Relaxed structures from a DFT study of the As vacancy at the Ga core of the 90° Shockley partial in GaAs (F-43m)

They can include metastable forms and reference structures, such as a clean host or a free molecule. Learned potentials proposed many of the starting structures, and made any amorphous part.

The defect in the dipole's cell (As287Ga288, net moment 1 μB), relaxed in r2SCAN:
575
Lattice="19.6274 -19.6999 0.0151 21.968 19.6999 -0.0305 0 0 16.0337" pbc="T T T"
As 20.472 -16.827 0.028
Ga 22.763 -15.997 0.032
As 15.688 -13.538 0.013
As 22.642 -13.542 0.022
Ga 18.008 -12.714 0.016
Ga 24.925 -12.696 0.031
As 10.981 -10.27 0.011
As 17.968 -10.251 0.008
As 24.889 -10.249 0.016
Ga 20.288 -9.436 0.011
Ga 27.19 -9.44 0.009
As 20.315 -6.977 0.005
As 27.204 -6.993 0.005
Ga 22.633 -6.156 0.005
Ga 29.508 -6.195 0.018
Ga 15.681 -6.129 0.004
As 36.239 -3.791 -0.01
As 15.771 -3.664 0.011
As 22.743 -3.696 0
As 29.565 -3.74 0.001
Ga 3.834 -2.881 0.003
Ga 18.13 -2.869 0.006
Ga 1.181 0.417 0.04
Ga 20.739 0.417 0.019
Ga 13.508 0.499 -0.006
As 35.462 2.817 0.009
As 7.657 2.863 0.014
As 14.156 2.895 0.007
As 21.092 2.861 0.007
Ga 16.499 3.666 0.008
Ga 23.44 3.699 -0.003
Ga 37.774 3.702 -0.003
As 9.885 6.093 0.032
As 16.643 6.122 0.011
As 30.6 6.089 0.017
As 23.567 6.156 -0.001
Ga 32.941 6.941 -0.007
Ga 12.141 6.965 0.008
Ga 18.952 6.953 0.004
Ga 25.906 6.971 -0.002
As 12.136 9.397 0.004
As 19.001 9.41 0.006
As 25.954 9.437 -0.006
Ga 14.43 10.203 0.032
Ga 21.305 10.244 -0.003
Ga 28.286 10.266 -0.002
As 21.284 12.703 -0.006
As 28.284 12.742 -0.02
Ga 16.694 13.469 -0.006
Ga 23.59 13.53 -0.015
As 23.496 15.987 -0.021
Ga 18.866 16.797 -0.015
As 3.528 -0.425 0.079
As 18.373 -0.416 0.061
Ga 8.261 0.451 0.062
Ga 9.935 3.613 0.064
Ga 30.592 3.601 0.062
As 14.408 12.643 0.063
Ga 31.883 -3.013 0.188
As 32.447 -0.624 0.679
As 12.184 -3.597 1.841
As 34.725 -0.612 1.761
Ga 12.153 -6.076 1.942
As 28.763 -0.477 1.919
Ga 24.279 0.419 1.93
As 17.005 -16.823 2.022
Ga 19.31 -15.991 2.026
As 19.182 -13.538 2.018
As 26.076 -13.532 2.021
Ga 14.474 -12.755 2.016
Ga 21.486 -12.719 2.021
As 14.464 -10.269 2.004
As 21.443 -10.264 2.011
As 28.317 -10.269 2.005
Ga 30.62 -9.501 2.01
Ga 9.811 -9.416 2.014
Ga 16.796 -9.436 2.012
Ga 23.745 -9.439 2.016
As 30.608 -7.078 2.007
As 16.829 -6.965 2.011
As 23.766 -6.986 2.007
As 9.82 -6.928 1.996
Ga 19.165 -6.154 2.008
Ga 26.072 -6.178 2.004
As 5.047 -3.679 2.004
As 19.27 -3.693 2.011
As 26.157 -3.722 1.991
Ga 35.113 -3.03 2.01
Ga 21.61 -2.868 1.998
Ga 28.463 -2.934 1.998
Ga 7.37 -2.826 2.009
Ga 14.554 -2.801 1.983
As 21.907 -0.417 1.986
Ga 4.743 0.426 2.037
Ga 17.132 0.418 2.027
Ga 39.306 0.423 1.991
As 17.609 2.849 2.014
As 4.291 2.865 2.019
As 24.608 2.863 1.984
Ga 34.163 3.557 2.008
Ga 6.555 3.721 2.018
Ga 19.947 3.68 2.002
Ga 26.994 3.654 1.989
As 13.224 6.145 2.026
As 20.09 6.138 2.007
As 27.077 6.125 1.994
As 34.103 6.061 1.992
Ga 15.529 6.938 2.023
Ga 29.43 6.927 2.026
Ga 8.727 6.998 1.98
Ga 22.411 6.972 2.001
As 15.563 9.385 2.03
As 22.464 9.433 2.001
As 29.457 9.414 2.002
Ga 17.855 10.226 2.012
Ga 24.784 10.259 1.995
As 17.83 12.678 2.011
As 24.771 12.722 1.99
Ga 20.119 13.516 1.998
Ga 27.093 13.557 1.983
As 20.02 15.972 1.991
Ga 22.305 16.809 1.982
As 22.01 19.27 1.993
Ga 32.896 -6.299 2.108
As 7.174 -0.357 2.109
As 14.649 -0.333 2.067
As 10.936 2.574 2.141
As 31.705 2.761 2.117
Ga 13.106 3.694 2.06
As 32.859 -3.872 2.215
Ga 31.023 0.379 2.392
Ga 10.902 0.04 3.387
Ga 10.962 -2.563 3.707
As 38.103 -0.432 3.935
Ga 27.63 0.389 3.891
Ga 35.704 0.401 3.928
As 20.472 -16.831 4.026
Ga 22.762 -16.001 4.032
As 15.682 -13.552 4.016
As 22.635 -13.551 4.024
Ga 18.004 -12.725 4.018
Ga 24.924 -12.727 4.024
As 10.979 -10.275 4.015
As 17.971 -10.264 4.01
As 24.872 -10.282 4.018
Ga 27.166 -9.483 4.011
Ga 13.3 -9.4 3.999
Ga 20.29 -9.446 4.013
As 27.158 -7.05 4.008
As 20.319 -6.987 4.005
As 13.316 -6.906 3.965
Ga 29.466 -6.333 4.01
Ga 22.633 -6.161 4.006
Ga 8.654 -6.066 4.003
Ga 15.663 -6.097 4.001
As 29.454 -3.921 3.988
As 36.237 -3.755 4.043
As 22.739 -3.705 3.995
As 8.638 -3.572 3.987
As 15.725 -3.622 4.003
Ga 3.823 -2.883 4.007
Ga 18.103 -2.852 4.002
Ga 25.055 -2.883 3.989
As 3.539 -0.423 3.998
As 18.336 -0.398 4.014
As 25.318 -0.429 3.962
Ga 1.191 0.416 3.998
Ga 20.741 0.417 3.985
As 28.137 2.815 4.014
As 35.426 2.848 4.001
As 14.257 2.924 4.047
As 21.097 2.861 3.996
Ga 16.567 3.706 4.039
Ga 23.448 3.688 3.988
Ga 37.766 3.688 3.986
Ga 9.912 3.835 3.971
As 23.573 6.15 3.998
As 16.666 6.154 4.032
As 9.86 6.253 3.994
Ga 32.941 6.929 4.004
Ga 12.147 7.033 4.016
Ga 18.97 6.971 4.015
Ga 25.911 6.967 3.996
As 19.009 9.423 4.014
As 25.959 9.437 3.996
As 12.136 9.454 4.016
Ga 14.446 10.204 4.039
Ga 21.311 10.253 4.006
Ga 28.29 10.271 4
As 21.283 12.709 4.002
As 28.292 12.752 3.986
Ga 16.692 13.496 4.022
Ga 23.588 13.532 3.992
As 23.488 15.988 3.985
Ga 18.861 16.816 3.989
Ga 8.302 0.577 4.133
As 7.664 2.958 4.05
Ga 30.567 3.603 4.113
As 30.591 6.089 4.058
As 14.427 12.629 4.074
Ga 31.669 -3.045 4.213
Ga 13.566 0.555 4.18
As 31.136 -0.641 4.688
As 28.842 -0.633 5.748
Ga 10.895 0.801 5.727
As 12.138 -3.458 5.837
Ga 12.143 -5.991 5.938
As 16.979 -16.83 6.024
Ga 19.292 -16.005 6.026
As 19.172 -13.549 6.025
As 26.061 -13.515 6.041
Ga 14.511 -12.715 6.021
Ga 21.478 -12.73 6.028
As 21.434 -10.274 6.021
As 28.312 -10.253 6.023
As 14.486 -10.243 5.996
Ga 23.734 -9.451 6.019
Ga 30.614 -9.476 6.039
Ga 9.819 -9.411 6.02
Ga 16.814 -9.424 6.007
As 30.602 -7.051 6.039
As 16.841 -6.96 5.99
As 23.749 -7 6.014
As 9.825 -6.914 6.006
Ga 19.175 -6.152 6.003
Ga 26.053 -6.207 6.012
As 26.109 -3.76 6.002
As 5.029 -3.698 6.009
As 19.285 -3.693 5.986
Ga 28.412 -3.036 5.973
Ga 21.622 -2.867 5.996
Ga 35.069 -2.92 6.032
Ga 7.34 -2.835 5.988
Ga 14.559 -2.761 6.017
As 34.764 -0.463 5.978
As 6.975 -0.381 5.997
As 21.904 -0.416 5.976
Ga 4.63 0.423 6
Ga 17.212 0.432 6.045
Ga 24.245 0.427 5.973
Ga 39.276 0.414 5.954
As 4.271 2.871 6.023
As 17.673 2.867 6.032
As 24.59 2.87 5.998
Ga 6.529 3.745 6.046
Ga 19.994 3.689 6.011
Ga 26.96 3.682 5.991
Ga 34.24 3.673 6.043
As 20.112 6.149 6.015
As 27.067 6.145 6.006
As 34.157 6.14 6.009
As 13.278 6.269 6.033
Ga 8.712 7.014 6.008
Ga 15.581 7.014 6.043
Ga 22.428 6.974 6.005
Ga 29.418 6.956 6.04
As 15.589 9.444 6.05
As 22.47 9.434 6.007
As 29.455 9.436 6.012
Ga 17.882 10.256 6.021
Ga 24.788 10.253 6.002
As 17.848 12.698 6.02
As 24.765 12.715 5.996
Ga 20.131 13.543 6.005
Ga 27.083 13.54 5.99
As 20.028 15.998 5.997
Ga 22.315 16.827 5.99
As 22.026 19.286 5.967
Ga 32.9 -6.279 6.086
As 31.901 2.826 6.123
As 10.967 3.162 6.066
Ga 13.28 3.855 6.053
As 32.857 -3.854 6.151
As 14.784 -0.302 6.156
Ga 32.477 0.429 6.408
As 10.263 -0.397 7.751
As 13.332 -6.917 7.933
Ga 10.857 -2.816 7.86
As 25.452 -0.426 7.923
Ga 27.861 0.404 7.879
As 20.458 -16.833 8.032
Ga 22.744 -16.004 8.037
As 15.689 -13.544 8.028
As 22.634 -13.548 8.034
Ga 18.009 -12.718 8.031
Ga 24.913 -12.692 8.035
As 10.982 -10.267 8.028
As 17.971 -10.255 8.017
As 24.877 -10.249 8.028
Ga 13.306 -9.405 7.988
Ga 20.29 -9.439 8.024
Ga 27.174 -9.439 8.025
As 20.316 -6.977 8.014
As 27.182 -7 8.024
Ga 22.633 -6.155 8.018
Ga 29.485 -6.218 8.037
Ga 8.608 -6.127 8.015
Ga 15.685 -6.132 7.99
As 29.517 -3.779 8.017
As 36.226 -3.753 8.026
As 8.534 -3.663 8.009
As 15.794 -3.672 7.961
As 22.741 -3.693 8.006
Ga 3.843 -2.868 8.024
Ga 18.157 -2.865 7.992
Ga 25.064 -2.872 8.005
As 3.571 -0.408 8.046
As 18.475 -0.418 7.975
As 38.242 -0.428 7.991
Ga 1.198 0.414 8.018
Ga 20.806 0.42 7.979
Ga 35.902 0.354 7.993
As 28.169 2.844 7.974
As 35.456 2.811 8.026
As 7.65 2.905 8.041
As 21.123 2.867 8.015
Ga 23.459 3.701 8.008
Ga 37.766 3.695 8.014
Ga 16.652 3.779 8.041
As 30.598 6.091 8.038
As 16.72 6.211 8.041
As 23.576 6.157 8.014
As 9.84 6.276 8.034
Ga 32.943 6.938 8.016
Ga 12.144 7.034 8.04
Ga 19.013 7.01 8.025
Ga 25.909 6.967 8.014
As 25.95 9.431 8.011
As 12.139 9.453 8.027
As 19.032 9.455 8.025
Ga 21.331 10.275 8.013
Ga 28.278 10.25 8.018
As 21.297 12.729 8.009
As 28.259 12.719 8.002
Ga 16.69 13.507 8.019
Ga 23.601 13.547 8.002
As 23.505 16.004 7.994
Ga 18.86 16.813 8.004
Ga 7.965 0.443 8.06
As 14.375 3.036 8.053
Ga 30.587 3.602 8.086
Ga 9.861 3.863 8.092
Ga 14.439 10.242 8.055
As 14.408 12.675 8.087
Ga 31.808 -3.004 8.182
Ga 13.886 0.653 8.295
As 32.292 -0.653 8.585
Ga 11.688 0.649 9.396
As 12.256 -3.593 9.824
Ga 12.184 -6.074 9.931
As 34.701 -0.52 9.918
Ga 24.288 0.419 9.944
As 17.006 -16.826 10.039
Ga 19.309 -15.995 10.043
As 19.184 -13.539 10.036
As 26.054 -13.504 10.033
Ga 14.473 -12.753 10.027
Ga 21.488 -12.721 10.04
As 14.464 -10.264 10.002
As 21.441 -10.264 10.031
As 28.305 -10.224 10.038
Ga 30.618 -9.475 10.04
Ga 9.819 -9.408 10.035
Ga 16.799 -9.439 10.019
Ga 23.742 -9.438 10.036
As 30.61 -7.056 10.031
As 16.831 -6.969 10.007
As 23.758 -6.985 10.027
As 9.836 -6.915 10.012
Ga 19.167 -6.154 10.017
Ga 26.064 -6.183 10.031
As 5.054 -3.675 10.034
As 19.282 -3.692 10.01
As 26.141 -3.726 10.018
Ga 21.62 -2.862 10.009
Ga 28.447 -2.939 10.019
Ga 35.116 -2.918 10.041
Ga 14.685 -2.818 9.966
As 28.722 -0.48 9.962
As 15.223 -0.407 10.037
As 21.923 -0.411 9.99
Ga 17.498 0.417 10.03
Ga 39.345 0.421 10.001
As 4.252 2.862 10.031
As 10.983 2.949 10.01
As 17.716 2.874 10.035
As 24.614 2.865 10.006
Ga 34.178 3.542 10.037
Ga 20.016 3.705 10.028
Ga 26.997 3.656 10.009
Ga 6.493 3.755 10.018
Ga 13.221 3.85 10.026
As 27.081 6.128 10.013
As 34.106 6.053 10.013
As 20.129 6.159 10.026
As 13.279 6.264 10.047
Ga 29.435 6.927 10.05
Ga 15.582 7.011 10.042
Ga 22.437 6.989 10.021
Ga 8.693 7.057 10.025
As 22.478 9.447 10.019
As 29.463 9.418 10.022
Ga 17.88 10.264 10.03
Ga 24.793 10.269 10.015
As 17.844 12.709 10.025
As 24.775 12.731 10.009
Ga 20.133 13.538 10.015
Ga 27.094 13.562 10.01
As 20.033 15.988 10.004
Ga 22.318 16.821 9.999
As 22.06 19.282 10
Ga 32.893 -6.248 10.128
Ga 7.375 -2.806 10.055
Ga 4.713 0.42 10.076
As 31.711 2.743 10.131
As 15.589 9.443 10.05
As 32.864 -3.822 10.209
As 7.1 -0.346 10.196
Ga 31.002 0.36 10.371
As 11.813 -0.405 11.62
Ga 11.2 -2.786 11.882
Ga 27.602 0.394 11.925
Ga 35.852 0.399 11.901
As 22.635 -13.551 12.049
As 15.691 -13.539 12.031
Ga 18.01 -12.715 12.036
As 10.983 -10.278 12.033
As 17.97 -10.253 12.028
As 24.87 -10.276 12.043
Ga 13.308 -9.41 12.005
Ga 20.289 -9.438 12.032
As 20.312 -6.978 12.026
As 27.158 -7.049 12.042
As 13.33 -6.925 11.969
Ga 29.465 -6.324 12.034
Ga 22.627 -6.155 12.03
Ga 15.681 -6.131 12.015
Ga 8.684 -6.023 12.021
As 29.458 -3.914 12.009
As 15.783 -3.666 12.009
As 22.73 -3.698 12.022
As 36.253 -3.747 12.039
As 8.721 -3.516 12.018
Ga 3.827 -2.878 12.034
Ga 18.152 -2.861 12.021
Ga 25.048 -2.88 12.018
As 25.292 -0.425 12
As 38.22 -0.425 11.992
Ga 1.214 0.417 12.038
Ga 14.082 0.389 12.015
Ga 20.835 0.417 12.039
As 28.134 2.815 12.037
As 35.454 2.842 12.031
As 14.28 2.869 11.998
As 21.125 2.868 12.035
As 7.585 2.972 12.03
Ga 16.568 3.692 12.025
Ga 23.464 3.697 12.018
Ga 37.775 3.7 12.006
Ga 9.837 3.831 12.011
As 16.68 6.146 12.038
As 23.585 6.159 12.022
As 9.851 6.252 12.003
Ga 32.943 6.926 12.019
Ga 12.138 7.043 12.041
Ga 18.979 6.97 12.027
Ga 25.92 6.979 12.016
As 19.015 9.422 12.027
As 25.97 9.45 12.015
As 12.133 9.464 12.04
Ga 21.315 10.256 12.023
Ga 28.303 10.288 12.018
As 21.288 12.712 12.018
As 28.317 12.774 12.006
Ga 16.698 13.508 12.036
Ga 23.592 13.536 12.012
As 23.492 15.992 12.005
Ga 18.882 16.82 12.01
As 20.468 -16.831 12.052
Ga 22.757 -16.004 12.061
Ga 24.921 -12.721 12.053
Ga 27.167 -9.484 12.06
As 3.562 -0.415 12.067
As 18.488 -0.415 12.085
Ga 30.575 3.583 12.127
As 30.595 6.077 12.078
Ga 14.443 10.221 12.059
As 14.428 12.648 12.086
Ga 31.676 -3.035 12.218
Ga 8.174 0.592 12.28
As 31.161 -0.633 12.725
Ga 10.42 0.571 13.313
As 28.853 -0.62 13.763
As 34.841 -0.466 13.936
As 16.992 -16.826 14.05
As 19.176 -13.54 14.046
Ga 14.515 -12.71 14.035
As 21.434 -10.267 14.041
As 14.484 -10.241 14.017
Ga 9.818 -9.414 14.036
Ga 16.812 -9.422 14.033
Ga 23.736 -9.447 14.044
As 16.838 -6.957 14.028
As 23.751 -6.996 14.036
As 9.837 -6.921 14.022
Ga 19.171 -6.15 14.033
Ga 26.056 -6.198 14.038
Ga 12.182 -6.092 13.991
As 26.12 -3.752 14.027
As 5.047 -3.694 14.025
As 19.28 -3.692 14.034
As 12.247 -3.617 13.957
Ga 28.425 -3.02 13.992
Ga 21.618 -2.866 14.032
Ga 35.098 -2.929 14.029
Ga 7.365 -2.822 14.019
Ga 14.632 -2.841 14.025
Ga 24.238 0.431 14.027
Ga 39.347 0.422 13.989
As 10.925 2.916 13.965
As 17.64 2.855 14.046
As 24.592 2.874 14.03
Ga 13.187 3.742 13.98
Ga 19.97 3.684 14.036
Ga 26.961 3.687 14.013
Ga 34.258 3.679 14.05
As 20.101 6.142 14.034
As 27.068 6.15 14.027
As 34.161 6.143 14.026
As 13.252 6.18 14.022
Ga 15.547 6.968 14.038
Ga 22.42 6.972 14.025
As 22.467 9.431 14.026
As 29.457 9.435 14.028
Ga 17.869 10.228 14.032
Ga 24.787 10.254 14.02
As 17.846 12.673 14.028
As 24.77 12.716 14.014
Ga 20.129 13.526 14.024
Ga 27.089 13.548 14.006
As 20.032 15.981 14.016
Ga 22.316 16.818 14.012
As 22.064 19.282 14.011
Ga 19.3 -15.997 14.055
As 26.066 -13.511 14.071
Ga 21.481 -12.723 14.05
As 28.327 -10.295 14.062
Ga 30.615 -9.48 14.067
As 30.609 -7.051 14.059
Ga 32.906 -6.276 14.104
As 14.9 -0.393 14.148
As 21.903 -0.415 14.062
Ga 4.625 0.415 14.117
Ga 17.292 0.414 14.082
As 31.922 2.811 14.146
As 4.276 2.867 14.056
Ga 6.531 3.755 14.055
Ga 8.743 6.952 14.06
Ga 29.419 6.954 14.054
As 15.574 9.408 14.058
As 32.877 -3.843 14.16
As 6.959 -0.395 14.167
Ga 32.589 0.426 14.412
As 10.856 -0.241 15.654
Ga 10.954 -2.71 15.878
Ga 27.866 0.41 15.89
Ga 35.95 0.376 15.918
Ga 13.311 -9.424 16.026
As 13.34 -6.949 15.999
Ga 8.643 -6.085 16.024
As 8.607 -3.605 16.015
Ga 25.065 -2.867 16.024
As 25.462 -0.424 15.952
As 38.263 -0.437 16
As 28.174 2.847 15.99
